Relaxed surfaces of HfCoGa (P-62m)

Miller indices refer to the conventional cell with roughly a = 6.9 Å, c = 3.2 Å. A slab's termination, or an adsorbate's site, needn't be the most stable one. Unless it was free, the lattice is the bulk crystal's, which may come from another functional.

A (0001) slab (9 Co, 9 Ga and 9 Hf atoms, net moment 2.2 μB), relaxed in r2SCAN with the first 13 atoms held:
27
Lattice="6.9672 0 0 -3.4836 6.0338 0 0 0 23.0714" pbc="T T F"
Co 0 0 6.295
Hf 2.759 0 6.348
Hf -1.38 2.389 6.348
Hf 2.105 3.644 6.348
Ga 0.932 1.616 7.832
Co 3.484 2.011 7.809
Co 0 4.023 7.801
Ga -2.55 4.418 7.832
Ga 1.618 6.033 7.832
Co 0 0 9.479
Hf 2.773 0.001 9.479
Hf 5.58 2.401 9.479
Hf 2.098 3.632 9.479
Ga 0.93 1.617 11.085
Co 3.484 2.011 11.103
Co 0 4.023 11.104
Ga -2.548 4.42 11.085
Ga 1.619 6.031 11.085
Co 0 0 12.744
Hf 2.736 0.002 12.698
Hf 5.598 2.369 12.698
Hf 2.117 3.664 12.698
Ga 0.941 1.649 14.215
Ga -2.526 4.394 14.215
Ga 1.585 6.024 14.215
Co 3.484 2.011 14.277
Co 0 4.023 14.288

A (0001) slab with O added as an adsorbate (9 Co, 9 Ga, 9 Hf and 1 O atoms, net moment 2.3 μB), relaxed in r2SCAN with the first 14 atoms held:
28
Lattice="6.9672 0 0 -3.4836 6.0338 0 0 0 23.0714" pbc="T T F"
Co 3.484 2.011 6.292
Co 0 4.023 6.282
Ga 0.941 1.65 6.354
Ga -2.525 4.394 6.354
Ga 1.584 6.023 6.354
Co 0 0 7.821
Hf 2.738 0.002 7.873
Hf 5.596 2.37 7.873
Hf 2.116 3.661 7.873
Ga 0.926 1.615 9.479
Co 3.484 2.011 9.479
Co 0 4.023 9.479
Ga -2.548 4.425 9.479
Ga 1.622 6.028 9.479
Co -3.468 6.031 11.022
Hf 2.559 0.008 11.12
Hf -1.264 2.389 11.126
Hf 2.224 3.649 11.127
Ga 4.918 0.002 12.284
Co 3.557 1.919 12.774
Co 0.074 4.126 12.806
Ga 1.149 2.016 13.085
Ga 4.627 4.041 13.068
Co 0.067 0.011 13.296
Hf 2.76 0.007 14.258
Hf 5.531 1.644 14.397
Hf 2.05 4.431 14.411
O 4.568 0.019 15.334

A (0001) slab with O added as an adsorbate (9 Co, 9 Ga, 9 Hf and 1 O atoms, net moment 2.7 μB), relaxed in r2SCAN with the first 14 atoms held:
28
Lattice="6.9672 0 0 -3.4836 6.0338 0 0 0 23.0714" pbc="T T F"
Co 3.484 2.011 6.292
Co 0 4.023 6.282
Ga 0.941 1.65 6.354
Ga -2.525 4.394 6.354
Ga 1.584 6.023 6.354
Co 0 0 7.821
Hf 2.738 0.002 7.873
Hf 5.596 2.37 7.873
Hf 2.116 3.661 7.873
Ga 0.926 1.615 9.479
Co 3.484 2.011 9.479
Co 0 4.023 9.479
Ga -2.548 4.425 9.479
Ga 1.622 6.028 9.479
Co 0 0 11.098
Hf -1.356 2.396 11.095
Hf 2.087 3.662 11.095
Hf -0.731 6.011 11.095
Co 3.483 2.012 12.528
Ga 0.88 1.658 12.75
Ga 1.607 5.966 12.75
Co 0 4.022 12.8
Ga -2.487 4.444 12.751
Co 6.966 0.001 14.268
Hf 2.806 0.254 14.296
Hf 5.346 2.303 14.296
Hf 2.299 3.478 14.296
O 3.484 2.013 15.312
